Relaxed surfaces of AlZnC2Fe6 (R-3m)

Miller indices refer to the conventional cell with roughly a = 5.3 Å, c = 13.7 Å. A slab's termination, or an adsorbate's site, needn't be the most stable one. Unless it was free, the lattice is the bulk crystal's, which may come from another functional.

A (01-12) slab (3 Al, 6 C, 18 Fe and 3 Zn atoms, net moment 0.2 μB), relaxed in r2SCAN with the first 10 atoms held:
30
Lattice="5.2987 0 0 0 5.544 0 0 0 23.7118" pbc="T T F"
C 2.649 0.606 10.906
Fe 1.325 1.986 10.901
Fe 3.974 1.986 10.901
C 0 3.365 10.897
Fe 1.325 4.758 10.901
Fe 3.974 4.758 10.901
Zn 0 0.719 12.815
Fe 2.649 0.719 12.815
Fe 0 3.491 12.815
Al 2.649 3.491 12.815
C 2.649 0.361 6.97
C 0 3.097 6.955
Fe 1.342 1.755 7.224
Fe 3.957 1.755 7.224
Fe 1.3 4.528 7.156
Fe 3.999 4.528 7.156
Al 0 0.508 9.019
Fe 2.649 0.472 8.977
Fe 0 3.305 8.955
Zn 2.649 3.261 9.013
C 2.649 0.821 14.713
Fe 1.324 2.224 14.703
Fe 3.975 2.224 14.703
Fe 1.323 5.001 14.712
Fe 3.976 5.001 14.712
C 0 3.613 14.752
Al 0 0.832 16.555
Fe 2.649 1.255 16.579
Zn 2.649 3.781 16.579
Fe 0 3.681 16.657

A (0001) slab (3 Al, 6 C, 18 Fe and 3 Zn atoms, net moment 1.6 μB), relaxed in r2SCAN with the first 10 atoms held:
30
Lattice="5.2987 0 0 -2.6494 4.5888 0 0 0 26.8468" pbc="T T F"
C 2.649 1.53 11.694
Zn 0 0 12.842
Fe 2.649 0 12.842
Fe -1.325 2.294 12.842
Fe 1.325 2.294 12.842
C 0 3.059 13.989
Fe 0 1.53 15.153
Al 2.649 1.53 15.153
Fe -1.325 3.824 15.153
Fe 1.325 3.824 15.153
C 0 3.059 7.194
Fe 0 1.553 8.21
Fe -1.304 3.812 8.21
Fe 1.304 3.812 8.21
Zn 2.649 1.53 8.315
C 0 0 9.356
Fe 1.315 0.759 10.534
Fe 3.984 0.759 10.534
Al 0 3.059 10.545
Fe 2.649 3.071 10.534
C 0 0 16.316
Zn 0 3.059 17.382
Fe 1.323 0.764 17.477
Fe 3.976 0.764 17.477
Fe 2.649 3.062 17.477
C 2.649 1.53 18.665
Fe -1.215 2.358 19.69
Fe 1.215 2.358 19.69
Fe 0 4.462 19.69
Al 0 0 19.817

A (10-11) slab (3 Al, 6 C, 18 Fe and 3 Zn atoms, net moment 0.1 μB), relaxed in r2SCAN with the first 10 atoms held:
30
Lattice="5.2987 0 0 -2.6494 4.87 0 0 0 26.1232" pbc="T T F"
Al 0 0 11.427
Fe 2.649 0 11.427
Fe -1.325 2.435 11.427
Fe 1.325 2.435 11.427
C 0 3.285 12.513
Fe 0 1.714 13.605
Zn 2.649 1.714 13.605
Fe -1.325 4.149 13.605
Fe 1.325 4.149 13.605
C 0 0.144 14.697
Al 2.649 1.503 6.996
Fe -1.197 3.832 7.121
Fe 1.197 3.832 7.121
Fe 0 1.547 7.248
C 2.649 4.712 8.05
Fe 1.318 0.712 9.242
Fe 3.98 0.712 9.242
Fe 2.649 3.17 9.212
Zn 0 3.163 9.316
C 2.649 1.594 10.323
Fe 1.34 1.001 15.768
Fe 3.959 1.001 15.768
Al 0 3.418 15.769
Fe 2.649 3.41 15.785
C 2.649 1.85 16.918
Zn 0 0.221 17.918
Fe 2.649 0.181 17.872
Fe -1.263 2.714 17.969
Fe 1.263 2.714 17.969
C 0 3.633 18.946

A (11-20) slab (4 Al, 8 C, 24 Fe and 4 Zn atoms, net moment 0.5 μB), relaxed in r2SCAN:
40
Lattice="5.544 0 0 0.4797 7.6539 0 0 0 24.7375" pbc="T T F"
Fe 1.565 5.753 7.291
Fe 4.686 5.757 7.255
C 2.891 1.927 8.345
C 3.133 5.733 8.294
Al 5.52 0.045 8.42
Fe 2.832 0.059 8.404
Zn 0.25 3.792 8.423
Fe 2.952 3.768 8.463
Fe 1.503 1.865 9.652
Fe 4.287 1.93 9.658
Fe 4.486 5.734 9.719
Fe 1.784 5.779 9.743
Zn 2.783 0.026 11.03
C 0.125 1.91 11.041
Al 3.012 3.794 11.024
C 5.896 5.731 11.024
Fe 5.527 0.007 11.08
Fe 0.263 3.807 11.062
Fe 1.506 1.9 12.371
Fe 4.284 1.915 12.377
Fe 1.752 5.742 12.361
Fe 4.518 5.727 12.366
C 2.884 1.904 13.714
Fe 2.995 3.834 13.658
Zn 0.251 3.853 13.707
C 3.137 5.737 13.697
Al 0.48 7.621 13.714
Fe 3.275 7.634 13.675
Fe 1.474 1.907 15.019
Fe 4.316 1.952 14.994
Fe 4.515 5.692 15.086
Fe 1.755 5.757 15.08
Fe 0.3 3.886 16.333
Al 2.988 3.872 16.318
Zn 3.262 7.618 16.315
Fe 5.964 7.595 16.274
C 0.121 1.906 16.444
C 5.903 5.754 16.392
Fe 4.097 1.926 17.447
Fe 1.674 1.93 17.482
